Relaxed crystal structures

Hf3NbN4 (R-3m), relaxed in r2SCAN:
{"group": "R-3m", "cell": {"a": 3.187, "c": 31.034}, "sites": [["Hf", "3a", 0, 0, 0], ["Hf", "6c", 0, 0, 0.2483], ["Nb", "3b", 0, 0, 0.5], ["N", "6c", 0, 0, 0.1244], ["N", "6c", 0, 0, 0.376]]}
